Relaxed structures: amorphous Ge25Ga11Si5Se59

A learned potential made each cell by melting and quenching, and DFT then relaxed it at 0 K.

A cell of the glass, with its volume free (Ga10Ge24Se57Si5), relaxed in r2SCAN+rVV10:
96
Lattice="13.7796 0 0 0 13.7796 0 0 0 13.7796" pbc="T T T"
Se 5.08 9.556 0.149
Ge 7.373 9.02 0.251
Se 11.754 8.237 0.379
Se 0.641 0.125 0.5
Ge 9.702 6.965 0.562
Ga 10.792 0.971 0.699
Se 11.196 12.351 0.72
Se 0.204 4.189 0.85
Se 4.438 5.879 1.109
Se 8.403 0.837 1.325
Se 10.075 4.759 1.327
Ga 5.424 11.632 1.329
Ga 8.783 12.15 1.316
Ge 3.095 3.942 1.756
Ga 0.199 2.01 1.914
Se 4.957 2.014 2.224
Se 8.592 8.318 2.199
Se 3.168 12.351 2.168
Se 11.698 1.903 2.648
Se 13.692 10.23 2.566
Ge 12.703 12.798 2.693
Se 7.146 11.552 2.935
Si 5.103 6.029 3.257
Se 7.157 5.057 3.446
Se 1.352 6.805 3.461
Ge 3.527 0.665 3.605
Ge 2.019 10.748 3.637
Se 1.419 1.648 4.003
Se 5.139 8.192 4.009
Se 10.608 11.444 4.093
Se 11.522 7.408 4.172
Ge 5.829 3.234 4.343
Ge 2.8 8.435 4.316
Se 3.811 4.634 4.571
Ga 12.242 9.703 4.555
Ge 6.887 0.94 5.184
Se 10.249 1.412 5.305
Se 1.456 12.239 5.395
Se 4.566 0.07 5.624
Ge 13.715 6.767 5.619
Se 13.234 4.285 5.791
Ga 10.867 13.03 5.798
Se 9.498 4.589 6
Ga 10.105 6.999 6.104
Se 8.188 8.37 6.149
Se 7.489 11.796 6.364
Se 2.624 8.613 6.677
Se 12.674 9.881 6.916
Ge 1.155 10.452 6.911
Si 11.507 4.488 7.231
Se 6.031 5.674 7.222
Ge 9.51 10.547 7.251
Ga 10.104 1.338 7.679
Se 7.574 1.786 7.676
Se 0.635 0.816 7.942
Ga 7.87 4.253 7.908
Se 4.058 2.858 8.117
Se 11.416 6.633 8.138
Se 11.007 12.907 8.122
Ge 7.29 7.569 8.293
Ge 6.624 11.061 8.414
Ge 3.78 5.359 8.493
Se 5.397 9.032 8.577
Se 11.427 2.922 8.849
Se 1.933 11.087 9.061
Ge 2.079 2.244 9.234
Se 5.078 12.652 9.264
Se 8.586 10.478 9.599
Si 1.015 13.11 9.626
Ge 5.955 1.239 9.69
Se 0.887 4.169 9.945
Ge 9.234 6.921 9.994
Se 8.431 4.62 10.152
Se 13.161 8.99 10.8
Se 2.569 0.504 10.871
Se 4.517 5.706 10.939
Ge 2 8.796 11.032
Se 12.988 12.862 11.03
Se 8.124 0.187 11.276
Ge 5.073 3.267 11.535
Se 11.827 5.555 11.611
Ge 6.578 11.89 11.582
Ga 2.298 4.976 11.739
Ge 0.07 1.311 12.168
Si 12.941 7.364 12.404
Se 11.157 2.16 12.458
Se 2.299 10.781 12.481
Se 7.922 7.114 12.69
Ge 13.654 10.894 12.7
Se 3.026 3.069 13.023
Se 1.392 6.957 12.96
Se 8.603 10.834 13.085
Si 7.188 1.077 13.163
Se 6.839 3.283 13.277
Se 5.325 13.436 13.332
Ge 11.836 4.179 13.602

A cell of the glass, with its volume free (Ga12Ge25Se59Si5), relaxed in r2SCAN+rVV10:
101
Lattice="14.0356 0 0 0 14.0356 0 0 0 14.0356" pbc="T T T"
Se 6.642 11.874 0.245
Se 3.431 0.103 0.639
Se 13.14 0.067 0.634
Se 12.097 6.704 0.642
Se 1.69 8.518 0.679
Ge 6.914 9.477 0.702
Se 5.54 5.63 0.838
Ge 10.032 10.988 0.768
Ge 3.952 11.473 0.752
Ga 13.794 11.774 0.905
Se 1.586 4.887 1.04
Se 12.207 10.2 1.929
Se 8.737 3.942 2.022
Se 8.823 9.192 2.012
Si 1.65 6.904 2.119
Ga 7.155 2.067 2.164
Se 5.159 9.177 2.287
Se 12.695 3.505 2.538
Se 1.536 11.373 2.461
Si 5.066 6.927 2.592
Si 12.096 5.761 2.678
Ge 2.616 13.449 2.772
Ge 10.603 2.002 2.953
Se 4.947 2.611 2.974
Se 7.756 0.292 3.728
Se 13.973 6.683 3.733
Se 4.619 12.586 3.682
Se 12.239 13.837 3.708
Se 3.188 6.743 3.841
Ga 11.916 11.451 3.944
Ge 0.719 4.139 4.031
Se 6.715 6.166 4.033
Se 10.467 6.167 4.164
Se 1.618 0.962 4.253
Ge 5.307 0.632 4.727
Ga 5.566 4.166 4.751
Se 9.771 10.9 4.825
Se 13.893 11.079 5.41
Se 10.526 2.267 5.647
Ga 8.262 1.309 5.846
Ga 1.006 13.296 5.838
Ge 11.54 0.105 5.931
Se 2.968 9.646 5.869
Se 6.794 9.751 6.007
Se 3.6 3.658 6.134
Se 13.72 4.019 6.304
Ge 11.377 5.354 6.444
Ge 7.406 7.396 6.393
Se 7.112 3.334 6.516
Ge 9.912 12.401 6.631
Si 4.883 9.13 7.032
Se 12.219 7.579 7.208
Ga 1.808 4.806 7.36
Se 2.833 13.089 7.37
Se 7.98 13.513 7.373
Se 13.367 0.043 7.505
Se 5.284 6.975 7.555
Ge 9.938 8.737 7.609
Ga 13.146 11.522 7.693
Ge 5.076 2.372 7.811
Si 2.598 10.863 7.768
Se 1.795 7.011 8.101
Se 10.878 11.159 8.5
Ga 13.673 6.714 9.05
Se 4.379 10.201 9.007
Se 0.712 10.399 9.019
Se 11.998 2.864 9.232
Se 1.785 3.143 9.177
Ge 10.09 4.604 9.158
Se 5.508 4.222 9.509
Se 8.845 2.343 9.807
Se 9.068 7.747 9.818
Ge 13.796 4.343 9.988
Se 7.653 11.406 10.535
Ga 3.361 4.276 10.683
Ge 2.766 12.501 10.854
Se 12.784 7.676 11.017
Ge 10.786 1.882 11.107
Ge 10.643 6.305 11.217
Se 11.33 13.601 11.162
Se 4.879 13.808 11.191
Ge 6.563 2.646 11.298
Se 1.186 0.605 11.453
Ga 8.475 9.417 11.546
Se 2.956 6.439 11.634
Ge 5.833 11.806 11.961
Se 13.91 3.965 12.27
Se 7.549 4.671 12.347
Se 3.815 10.553 12.362
Ge 13.376 13.449 12.41
Se 13.991 11.186 12.607
Se 3.831 2.962 12.691
Se 6.724 8.258 12.739
Se 10.529 9.44 12.827
Ge 0.407 6.428 12.975
Se 10.962 3.002 13.193
Ge 1.655 1.782 13.642
Ge 9.772 7.072 13.636
Ga 3.523 5.232 13.656
Ge 8.65 3.169 13.771
Se 7.416 1.159 14.001

A cell of the glass, with its volume free (Ga10Ge25Se58Si5), relaxed in r2SCAN+rVV10:
98
Lattice="13.9022 0 0 0 13.9022 0 0 0 13.9022" pbc="T T T"
Se 5.603 3.242 0.432
Se 1.972 8.322 0.393
Se 1.606 4.311 0.51
Se 11.967 13.815 0.877
Se 5.728 9.327 1.144
Si 13.613 12.208 1.262
Se 11.389 7.176 1.441
Se 3.33 0.718 1.459
Ge 2.878 12.125 1.531
Se 12.622 10.198 1.65
Ge 12.042 4.655 1.781
Ge 3.713 8.405 1.956
Ga 0.615 8.856 2.284
Se 9.587 4.062 2.415
Ge 9.09 6.645 2.36
Se 8.823 10.835 2.55
Ga 1.956 5.204 2.725
Se 8.585 0.833 2.854
Se 0.943 12.853 2.999
Se 4.105 6.301 3.127
Se 12.356 1.957 3.223
Ge 6.592 10.287 3.157
Se 5.454 12.37 3.189
Se 0.373 6.829 3.71
Se 2.587 9.663 3.7
Si 10.522 0.876 4.017
Se 1.973 3.229 4.133
Se 11.42 12.659 4.387
Ga 7.072 13.639 4.394
Si 9.533 11.289 4.686
Ge 9.535 4.022 4.796
Se 6.306 8.61 4.807
Se 7.175 4.245 4.875
Ge 2.556 7.43 4.996
Se 11.149 5.67 5.185
Se 5.145 1.204 5.389
Ge 12.811 2.914 5.52
Se 10.371 9.392 5.543
Se 3.047 12.163 5.778
Se 0.207 0.633 5.962
Se 10.283 2.016 6.029
Se 13.655 10.659 5.997
Se 8.134 12.387 6.103
Ga 8.242 8.583 6.265
Ge 2.356 3.674 6.432
Ge 6.184 2.996 6.634
Ge 12.519 12.662 6.918
Se 0.955 5.437 7.18
Si 1.589 11.086 7.208
Ge 3.838 13.876 7.204
Se 4.462 4.506 7.304
Ge 1.798 1.528 7.517
Se 8.475 6.48 7.528
Ga 10.886 6.087 7.598
Ge 5.186 10.65 7.784
Se 12.424 7.891 8.025
Se 2.353 9.109 8.068
Se 7.732 2.133 8.189
Se 7.593 9.9 8.183
Se 11.442 4.082 8.825
Se 5.289 13.02 8.823
Se 1.17 12.367 9.038
Ge 13.775 4.402 9.054
Se 10.296 10.905 9.233
Se 5.343 7.371 9.423
Se 0.724 2.201 9.565
Ge 7.873 7.865 9.688
Ge 4.001 2.023 9.963
Ga 1.759 10.25 10.131
Ge 5.173 9.838 10.199
Ge 6.547 2.083 10.296
Ge 12.683 7.485 10.315
Se 0.37 5.837 10.913
Ga 11.942 11.14 10.918
Ge 8.661 11.658 10.852
Se 7.492 4.315 11.027
Se 3.479 4.21 11.074
Ga 5.445 5.706 11.141
Se 12.785 13.37 11.101
Se 10.543 7.494 11.249
Se 13.655 9.454 11.41
Ge 7.815 0.16 11.501
Se 7.105 10.011 11.703
Se 3.52 0.431 11.811
Se 3.466 10.182 11.767
Se 9.846 1.301 12.055
Si 11.196 13.483 12.679
Se 10.176 11.391 12.8
Se 4.724 6.652 13.218
Se 11.521 4.049 13.318
Ga 10.596 6.216 13.255
Se 1.204 12.181 13.409
Ge 1.557 0.87 13.469
Ge 8.092 3.814 13.488
Ge 3.769 4.537 13.477
Se 6.88 13.392 13.594
Ga 5.01 0.929 13.666
Se 8.188 6.312 13.858

A cell of the glass, with its volume free (Ga12Ge25Se60Si5), relaxed in r2SCAN+rVV10:
102
Lattice="14.1069 0 0 0 14.1069 0 0 0 14.1069" pbc="T T T"
Se 2.101 1.765 0.037
Ge 10.351 12.856 0.112
Se 4.841 13.047 0.371
Se 8.244 11.359 0.549
Se 1.367 11.524 0.658
Se 5.159 9.248 0.768
Se 11.141 5.137 1.21
Ge 13.805 13.277 1.167
Se 0.803 5.525 1.272
Se 11.902 11.531 1.565
Se 5.072 2.838 1.732
Ge 8.937 0.332 2.098
Ga 5.153 0.466 2.205
Ga 7.31 3.868 2.203
Si 13.052 4.609 2.242
Se 8.104 7.499 2.427
Se 13.415 2.346 2.581
Ge 4.11 8.403 2.733
Se 4.494 6.067 2.866
Se 11.786 8.174 2.903
Se 9.235 2.655 3.04
Se 1.802 8.494 3.245
Si 6.717 5.914 3.341
Ge 10.296 6.238 3.37
Se 3.106 0.083 3.521
Se 6.906 13.501 3.479
Ge 11.033 12.58 3.776
Se 9.275 10.738 4.148
Se 5.522 9.689 4.199
Se 13.179 5.309 4.459
Si 11.095 9.423 4.637
Si 13.875 3.123 4.661
Se 12.72 11.007 5.043
Se 2.05 3.729 5.08
Ge 3.41 1.728 5.267
Se 5.605 2.65 5.303
Ge 8.544 3.279 5.488
Se 7.066 6.128 5.59
Ga 2.115 8.93 5.578
Se 2.098 11.353 5.627
Ge 4.055 12.783 5.627
Ga 6.746 0.543 5.667
Ge 5.827 8.145 5.938
Se 9.193 0.928 6.126
Se 13.172 1.693 6.205
Se 10.698 7.885 6.227
Ge 7.879 11.602 6.424
Se 3.681 7.408 6.742
Se 10.471 4.395 6.806
Se 2.792 0.382 7.059
Se 0.425 8.759 7.361
Se 6.992 9.502 7.535
Ge 1.51 3.166 7.734
Ge 12.613 10.622 7.65
Ga 1.566 10.864 8.041
Se 6.406 13.817 7.956
Ga 9.393 8.624 8.091
Ge 12.149 2.94 8.212
Se 13.565 5.041 8.242
Se 9.617 11.24 8.239
Ge 8.326 1.053 8.406
Se 14.003 12.525 8.355
Se 3.769 3.949 8.498
Se 7.383 3.22 8.686
Si 9.166 4.642 8.702
Se 7.966 6.577 8.789
Se 3.579 10.447 9.245
Ge 4.249 8.143 9.269
Se 9.945 0.509 9.971
Ga 12.155 6 9.996
Se 11.04 8.207 9.956
Se 1.331 1.653 10.247
Se 2.015 6.86 10.15
Ga 9.002 12.438 10.38
Se 10.489 4.292 10.514
Ge 3.164 3.166 10.609
Se 14.086 10.315 11.084
Se 6.732 12.576 11.108
Se 7.536 9.186 11.194
Ge 9.041 7.111 11.256
Se 2.931 12.816 11.356
Se 5.079 2.014 11.701
Ge 2.458 5.155 11.84
Ga 0.802 8.234 11.804
Se 10.664 11.412 11.892
Se 12.98 6.717 12.252
Ge 0.471 1.55 12.491
Ge 1.096 11.885 12.479
Se 13.351 13.58 12.626
Ge 4.13 8.467 12.797
Ge 9.009 9.96 12.819
Ga 3.62 0.35 12.944
Se 12.918 3.151 12.898
Ge 0.319 5.005 13.131
Se 4.206 5.648 13.333
Ga 7.059 13.128 13.383
Ga 5.577 3.637 13.533
Se 9.999 8.083 13.776
Se 1.974 8.339 13.822
Se 7.818 4.5 13.974
Se 7.994 1.103 14.059
Ge 7.548 7.192 14.102

A cell of the glass, with its volume free (Ga10Ge25Se58Si5), relaxed in r2SCAN+rVV10:
98
Lattice="13.8772 0 0 0 13.8772 0 0 0 13.8772" pbc="T T T"
Si 13.145 1.272 0.259
Se 7.19 1.704 0.265
Se 1.932 5.048 0.424
Se 4.54 13.082 0.679
Se 8.407 11.812 0.898
Se 0.953 13.769 0.946
Se 11.919 11.49 1.326
Ge 12.293 6.702 1.502
Ge 1.223 7.17 1.501
Se 12.872 3.013 1.752
Ga 5.597 1.004 1.936
Se 10.379 5.161 1.893
Se 1.891 10.52 1.998
Ge 5.338 4.865 2.064
Se 8.114 8.299 2.201
Si 0.123 12.022 2.172
Se 3.925 2.819 2.389
Ge 3.815 11.825 2.662
Se 3.991 6.748 2.901
Ga 7.353 11.846 2.988
Ga 8.578 6.14 3.186
Se 10.521 0.742 3.31
Se 12.228 8.546 3.316
Se 5.495 10.334 3.363
Ge 11.243 12.362 3.438
Se 7.057 4.344 3.615
Ga 9.846 8.841 3.758
Se 6.803 0.201 3.851
Se 0.573 5.648 3.937
Ga 13.551 3.373 4.14
Se 2.965 13.509 4.05
Se 13.423 12.295 4.391
Se 9.416 11.15 4.545
Ge 2.962 5.671 4.732
Ge 3.337 3.18 4.776
Se 11.406 3.755 5.086
Ga 13.225 7.408 5.223
Se 1.29 2.105 5.27
Si 10.825 1.601 5.434
Se 9.394 7.044 5.353
Ge 7.22 8.396 5.56
Se 1.232 8.909 5.618
Ge 4.896 13.662 5.63
Se 5.908 6.419 6.114
Se 8.721 1.593 6.344
Se 4.834 2.245 6.271
Ge 2.535 7.098 6.712
Se 12.421 0.76 6.779
Se 4.848 10.134 7.127
Se 12.104 7.054 7.295
Se 1.46 12.327 7.391
Ge 4.68 7.812 7.597
Se 11.805 10.56 7.6
Ga 0.434 10.221 7.669
Se 7.294 12.54 7.764
Se 1.519 5.293 7.919
Se 8.164 9.024 8.031
Ga 11.409 12.986 8.138
Ge 9.123 2.675 8.413
Si 6.52 10.574 8.65
Se 11.082 3.988 8.657
Se 7.543 4.383 8.794
Ge 0.063 6.906 8.813
Si 9.188 12.962 9.018
Se 1.912 1.662 9.192
Se 1.457 8.769 9.265
Ge 1.028 13.374 9.455
Se 5.023 6.802 9.673
Ge 9.386 7.843 9.838
Ge 10.979 9.867 9.832
Ge 9.48 5.268 9.926
Se 8.904 1.052 10.203
Se 12.645 13.323 10.236
Se 5.586 0.955 10.443
Se 5.625 10.702 10.712
Se 9.412 11.473 10.737
Se 12.939 6.121 10.825
Ge 3.303 0.865 10.985
Se 12.834 10.268 11.244
Ge 11.637 1.813 11.271
Ga 5.869 8.386 11.252
Se 2.313 12.578 11.262
Se 5.631 4.669 11.886
Se 8.242 8.268 11.853
Se 9.713 4.465 12.13
Ge 13.181 8.117 12.143
Ge 2.951 6.32 12.229
Se 0.105 2.439 12.341
Ga 5.569 2.337 12.423
Se 3.24 2.092 12.983
Se 1.461 8.447 13.023
Ge 6.901 13.016 13.299
Se 11.127 0.612 13.423
Se 4.857 7.748 13.421
Ge 13.419 4.565 13.666
Ge 9.095 6.36 13.679
Se 11.39 8.197 13.695
Ge 6.42 5.764 13.82

A cell of the glass, with its volume free (Ga12Ge25Se60Si5), relaxed in r2SCAN+rVV10:
102
Lattice="14.1042 0 0 0 14.1042 0 0 0 14.1042" pbc="T T T"
Se 12.072 1.886 0.037
Se 8.39 3.419 0.136
Ga 3.429 1.847 0.395
Se 12.654 12.545 0.811
Se 6.292 13.246 0.802
Ga 10.624 3.663 0.878
Se 1.395 0.798 1.133
Se 6.111 9.109 1.11
Si 10.759 8.943 1.209
Ge 2.413 12.795 1.3
Ga 0.668 9.528 1.581
Se 9.655 10.917 1.559
Se 9.393 7.223 1.698
Ga 11.696 0.39 1.857
Se 1.611 7.261 1.94
Se 5.092 2.099 2.135
Ge 4.622 12.567 2.396
Se 12.557 9.063 2.673
Se 5.034 5.944 2.775
Se 9.546 0.184 2.94
Se 1.332 11.381 2.903
Ge 11.804 11.528 2.911
Se 1.58 3.618 3.11
Ga 5.338 10.316 3.112
Se 10.739 4.112 3.225
Ge 4.017 3.866 3.253
Ge 3.278 7.256 3.729
Se 13.149 0.727 3.778
Ge 0.29 5.852 3.834
Se 7.439 11.008 4.14
Ga 9.472 2.281 4.167
Se 7.35 3.22 4.633
Se 3.994 9.206 4.721
Ge 4.468 13.845 4.693
Ge 12.613 3.026 4.811
Ge 11.191 13.772 5.141
Se 2.094 0.209 5.213
Ga 1.992 2.634 5.362
Se 2.03 6.357 5.486
Se 4.196 3.566 5.644
Se 8.021 7.133 5.584
Ge 6.002 1.592 5.7
Se 10.469 10.275 5.763
Se 0.388 9.848 6.085
Si 6.765 11.809 6.137
Se 10.785 1.982 6.211
Se 7.926 13.818 6.267
Se 12.11 6.554 6.363
Se 4.563 12.219 6.443
Ga 12.293 8.963 6.455
Ge 8.796 9.005 6.851
Se 0.463 2.807 7.184
Ga 0.885 0.49 7.546
Se 13.14 13.065 7.49
Ge 8.073 6.178 7.753
Se 7.185 10.41 7.868
Se 5.732 1.867 8.187
Se 8.894 4.004 8.272
Ge 0.644 9.254 8.347
Se 5.833 5.789 8.508
Si 12.879 6.755 8.496
Se 1.107 6.884 8.601
Ge 7.978 0.541 8.743
Se 9.301 7.855 8.895
Si 6.764 3.795 9.055
Se 12.439 9.019 9.066
Se 10.077 12.181 9.207
Se 2.374 0.029 9.506
Si 12.026 13.323 9.511
Se 2.29 10.399 9.597
Se 12.034 5.284 9.927
Se 11.766 1.388 10.021
Se 3.434 3.849 10.022
Se 6.501 13.187 9.99
Ge 0.364 4.586 10.219
Ge 1.37 12.261 10.853
Ge 2.611 1.924 11.145
Se 13.127 12.116 11.139
Ga 8.447 12.442 11.059
Se 6.776 3.206 11.291
Se 0.432 2.452 11.933
Ge 9.206 3.862 11.884
Ga 3.17 5.369 11.898
Se 4.87 7.057 11.876
Ge 10.492 1.579 12.128
Se 8.198 6.798 12.068
Se 0.911 6.186 12.156
Se 8.139 10.449 12.347
Se 4.368 10.634 12.372
Se 4.129 0.721 12.495
Se 9.254 13.782 12.982
Ge 6.496 5.309 13.106
Se 11.453 8.679 13.168
Ge 2.3 11.653 13.153
Se 0.802 9.778 13.317
Ge 10.663 11.636 13.348
Ge 10.028 6.776 13.536
Se 11.751 5.194 13.554
Ge 0.63 4.27 13.793
Ge 3.932 8.52 13.808
Ga 6.368 11.117 13.818
Se 3.146 4.246 14.078
